Relaxed crystal structures

Na2AlSi3O8(OH) (P-1), relaxed in r2SCAN:
{"group": "P-1", "cell": {"a": 7.183, "b": 7.264, "c": 8.646, "alpha": 80.23, "beta": 79.17, "gamma": 64.32}, "sites": [["Na", "2i", 0.1156, 0.2148, 0.0548], ["Na", "2i", 0.2614, 0.4132, 0.443], ["Al", "2i", 0.4547, 0.8036, 0.8527], ["H", "2i", 0.0862, 0.4339, 0.7499], ["Si", "2i", 0.0823, 0.0943, 0.6939], ["Si", "2i", 0.3067, 0.9455, 0.3635], ["Si", "2i", 0.3932, 0.4022, 0.8131], ["O", "2i", 0.0265, 0.3312, 0.6472], ["O", "2i", 0.126, 0.9554, 0.269], ["O", "2i", 0.1394, 0.4999, 0.8196], ["O", "2i", 0.2021, 0.9979, 0.85], ["O", "2i", 0.2309, 0.9544, 0.5504], ["O", "2i", 0.3639, 0.1342, 0.2865], ["O", "2i", 0.4567, 0.2376, 0.9655], ["O", "2i", 0.4771, 0.5766, 0.7952], ["O", "2i", 0.4938, 0.2774, 0.6527]]}

NaCa2Si3O8(OH) (P-1), relaxed in r2SCAN:
{"group": "P-1", "cell": {"a": 7.971, "b": 7.032, "c": 7.027, "alpha": 90.7, "beta": 95.27, "gamma": 102.43}, "sites": [["Ca", "2i", 0.8559, 0.595, 0.1427], ["Ca", "2i", 0.8472, 0.084, 0.1413], ["Na", "2i", 0.554, 0.2555, 0.3419], ["Si", "2i", 0.2202, 0.4011, 0.3363], ["Si", "2i", 0.216, 0.9533, 0.3464], ["Si", "2i", 0.4514, 0.7354, 0.1448], ["O", "2i", 0.6542, 0.7868, 0.1256], ["O", "2i", 0.3296, 0.7029, 0.9461], ["O", "2i", 0.1859, 0.4948, 0.5404], ["O", "2i", 0.1806, 0.8463, 0.5431], ["O", "2i", 0.064, 0.3874, 0.1733], ["O", "2i", 0.0612, 0.8961, 0.1776], ["O", "2i", 0.4013, 0.5353, 0.2734], ["O", "2i", 0.3977, 0.9104, 0.2745], ["O", "2i", 0.2653, 0.1914, 0.3864], ["H", "2i", 0.1639, 0.6355, 0.532]]}

SrSi6ON8 (Imm2), relaxed in r2SCAN:
{"group": "Imm2", "cell": {"a": 8.136, "b": 9.666, "c": 4.828}, "sites": [["Sr", "2b", 0, 0.5, 0.6], ["Si", "4d", 0, 0.1616, 0.0076], ["Si", "8e", 0.1956, 0.1599, 0.5109], ["N", "4d", 0, 0.189, 0.3578], ["N", "8e", 0.1737, 0.2233, 0.8487], ["N", "4c", 0.2724, 0, 0.4755], ["O", "2a", 0, 0, 0.923]]}

BaSi5PN9 (P1), relaxed in r2SCAN:
{"group": "P1", "cell": {"a": 6.744, "b": 6.795, "c": 4.799, "alpha": 111.37, "beta": 68.58, "gamma": 106.92}, "sites": [["Ba", "1a", 0.008, 0.5, 0.58], ["Si", "1a", 0.1509, 0.9599, 0.2713], ["Si", "1a", 0.3428, 0.1582, 0.7845], ["Si", "1a", 0.4645, 0.646, 0.9517], ["Si", "1a", 0.5383, 0.3467, 0.266], ["Si", "1a", 0.6547, 0.843, 0.4791], ["P", "1a", 0.8546, 0.0335, 0.9603], ["N", "1a", 0.0878, 0.0556, 0.0183], ["N", "1a", 0.2194, 0.717, 0.1383], ["N", "1a", 0.3137, 0.1851, 0.4586], ["N", "1a", 0.4511, 0.4033, 0.0083], ["N", "1a", 0.4863, 0.9911, 0.7474], ["N", "1a", 0.5681, 0.5931, 0.5449], ["N", "1a", 0.6936, 0.8209, 0.0874], ["N", "1a", 0.7776, 0.2586, 0.1334], ["N", "1a", 0.902, 0.9488, 0.5719]]}

BaSi5PN9 (Cm), relaxed in r2SCAN:
{"group": "Cm", "cell": {"a": 10.906, "b": 8.02, "c": 9.578, "beta": 116.05}, "sites": [["Ba", "2a", 0.5, 0, 0.04], ["Ba", "2a", 0.5071, 0, 0.5497], ["P", "2a", 0.1591, 0, 0.1053], ["P", "2a", 0.849, 0, 0.4507], ["Si", "2a", 0.8482, 0, 0.9506], ["Si", "2a", 0.1585, 0, 0.6064], ["Si", "4b", 0.1605, 0.1985, 0.362], ["Si", "4b", 0.848, 0.1946, 0.2065], ["Si", "4b", 0.8461, 0.1998, 0.704], ["Si", "4b", 0.1602, 0.196, 0.8617], ["N", "2a", 0.1922, 0, 0.292], ["N", "2a", 0.8157, 0, 0.111], ["N", "2a", 0.8183, 0, 0.6055], ["N", "2a", 0.1886, 0, 0.7982], ["N", "4b", 0.2288, 0.17, 0.0684], ["N", "4b", 0.7786, 0.1754, 0.8383], ["N", "4b", 0.779, 0.1683, 0.3419], ["N", "4b", 0.2285, 0.1736, 0.5618], ["N", "4b", 0.0036, 0.2771, 0.268], ["N", "4b", 0.0038, 0.2786, 0.7707], ["N", "2a", 0.0092, 0, 0.9838], ["N", "2a", 0.9983, 0, 0.476]]}

BaSi5PN9 (Pmn21), relaxed in r2SCAN:
{"group": "Pmn2_1", "cell": {"a": 8.013, "b": 4.804, "c": 9.832}, "sites": [["Ba", "2a", 0, 0.2505, 0.5], ["P", "2a", 0, 0.7755, 0.159], ["Si", "2a", 0, 0.7153, 0.8427], ["Si", "4b", 0.1955, 0.2754, 0.1604], ["Si", "4b", 0.1955, 0.218, 0.8422], ["N", "2a", 0, 0.1117, 0.2008], ["N", "2a", 0, 0.3672, 0.7996], ["N", "4b", 0.1674, 0.62, 0.2255], ["N", "4b", 0.1769, 0.8777, 0.7805], ["N", "4b", 0.2682, 0.2502, 0.0016], ["N", "2a", 0, 0.7356, 0.0067]]}

BaSi6ON8 (Pnnm), relaxed in r2SCAN:
{"group": "Pnnm", "cell": {"a": 4.853, "b": 9.745, "c": 8.093}, "sites": [["Ba", "2a", 0, 0, 0], ["Si", "4g", 0.468, 0.3371, 0], ["Si", "8h", 0.0283, 0.6607, 0.1953], ["O", "2b", 0, 0, 0.5], ["N", "4f", 0, 0.5, 0.2675], ["N", "4g", 0.1213, 0.3029, 0], ["N", "8h", 0.13, 0.2197, 0.3243]]}
